Relaxed crystal structures

Nd2(XeF2)5(AsF6)6 (C2/m), relaxed in r2SCAN+rVV10:
{"group": "C2/m", "cell": {"a": 34.478, "b": 5.804, "c": 9.942, "beta": 103.99}, "sites": [["Nd", "4i", 0.1179, 0, 0.3013], ["As", "4i", 0.3223, 0, 0.4415], ["As", "4i", 0.3679, 0, 0.9723], ["As", "4i", 0.4657, 0, 0.6741], ["Xe", "2a", 0, 0, 0], ["Xe", "4i", 0.0922, 0, 0.7049], ["Xe", "4i", 0.2247, 0, 0.1286], ["F", "4i", 0.0533, 0, 0.1377], ["F", "4i", 0.0717, 0, 0.8715], ["F", "4i", 0.1173, 0, 0.5346], ["F", "4i", 0.1771, 0, 0.2248], ["F", "4i", 0.2685, 0, 0.035], ["F", "4i", 0.2765, 0, 0.4795], ["F", "4i", 0.3246, 0, 0.8427], ["F", "4i", 0.3703, 0, 0.4199], ["F", "4i", 0.4132, 0, 0.0903], ["F", "4i", 0.4593, 0, 0.4984], ["F", "4i", 0.4662, 0, 0.8481], ["F", "8j", 0.0002, 0.282, 0.698], ["F", "8j", 0.0738, 0.2897, 0.3506], ["F", "8j", 0.1125, 0.2902, 0.126], ["F", "8j", 0.1498, 0.2831, 0.9417], ["F", "8j", 0.1619, 0.2905, 0.4221], ["F", "8j", 0.1914, 0.2831, 0.6775]]}

AgHgAsF6 (P312), relaxed in r2SCAN+rVV10:
{"group": "P312", "cell": {"a": 4.894, "c": 6.432}, "sites": [["Ag", "1e", "2/3", "1/3", 0], ["Hg", "1c", "1/3", "2/3", 0], ["As", "1b", 0, 0, 0.5], ["F", "6l", 0.2936, 0.009, 0.3419]]}

AgHgAsF6 (P3), no spin, relaxed in r2SCAN+rVV10:
{"group": "P3", "cell": {"a": 4.72, "c": 6.918}, "sites": [["Ag", "1a", 0, 0, 0], ["Hg", "1b", "1/3", "2/3", 0.1387], ["As", "1c", "2/3", "1/3", 0.5917], ["F", "3d", 0.3613, 0.321, 0.4473], ["F", "3d", 0.3728, 0.0315, 0.7422]]}

Zn2(BF4)As (I-42d), relaxed in r2SCAN+rVV10:
{"group": "I-42d", "cell": {"a": 6.584, "c": 12.583}, "sites": [["As", "4a", 0, 0, 0], ["B", "4b", 0, 0, 0.5], ["Zn", "8d", 0.0887, 0.25, 0.125], ["F", "16e", 0.3326, 0.4544, 0.0643]]}

Hg2AsF6 (P321), relaxed in r2SCAN+rVV10:
{"group": "P321", "cell": {"a": 8.988, "c": 4.839}, "sites": [["Hg", "1a", 0, 0, 0], ["Hg", "3e", 0.2937, 0, 0], ["As", "2d", "1/3", "2/3", 0.3647], ["F", "6g", 0.1559, 0.6151, 0.1522], ["F", "6g", 0.2067, 0.4875, 0.5656]]}

Zn6(BF4)2As3F (P31m), relaxed in r2SCAN+rVV10:
{"group": "P31m", "cell": {"a": 7.205, "c": 8.131}, "sites": [["Zn", "2b", "1/3", "2/3", 0], ["Zn", "1a", 0, 0, -0.0246], ["As", "3c", 0.3334, 0, 0.0047], ["Zn", "3c", 0.2678, 0, 0.2825], ["F", "1a", 0, 0, 0.3732], ["F", "6d", 0.2284, 0.454, 0.4575], ["B", "2b", "1/3", "2/3", 0.5199], ["F", "2b", "1/3", "2/3", 0.6862]]}

Hg2Cd(AsF6)F (P31c), relaxed in r2SCAN+rVV10:
{"group": "P31c", "cell": {"a": 6.766, "c": 9.559}, "sites": [["F", "2b", "1/3", "2/3", 0], ["Cd", "2b", "1/3", "2/3", 0.214], ["Hg", "2b", "1/3", "2/3", 0.4864], ["Hg", "2b", "1/3", "2/3", 0.7641], ["As", "2a", 0, 0, 0.2759], ["F", "6c", 0.1621, -0.0754, 0.1687], ["F", "6c", 0.8355, 1.0718, 0.3793]]}

Zn2(BF4)As (C2), relaxed in r2SCAN+rVV10:
{"group": "I2", "cell": {"a": 6.227, "b": 6.824, "c": 12.116, "beta": 89.11}, "sites": [["As", "4c", 0.7463, 0, 0.6313], ["B", "4c", 0.7544, -0.0197, 0.1202], ["Zn", "4c", 0.8675, 0.2483, 0.7495], ["Zn", "2b", 0, 0.8858, 0.5], ["Zn", "2a", 0, 0.6078, 0], ["F", "4c", 0.6952, 0.8679, 0.2132], ["F", "4c", 0.955, 0.0673, 0.1365], ["F", "4c", 0.5995, 0.1246, 0.1023], ["F", "4c", 0.7703, 0.8565, 0.0286]]}

Zn2(BF4)As (Cc), relaxed in r2SCAN+rVV10:
{"group": "Cc", "cell": {"a": 9.26, "b": 9.471, "c": 7.619, "beta": 129.06}, "sites": [["As", "4a", 0, 0.8868, 0], ["B", "4a", 0.5131, 0.8861, 0.0057], ["Zn", "4a", 0.9459, 0.9302, 0.2578], ["Zn", "4a", 0.3046, 0.795, 0.2453], ["F", "4a", 0.6916, 0.8597, 0.2077], ["F", "4a", 0.3797, 0.8574, 0.0314], ["F", "4a", 0.5025, 0.0282, 0.9463], ["F", "4a", 0.4835, 0.8003, 0.8356]]}
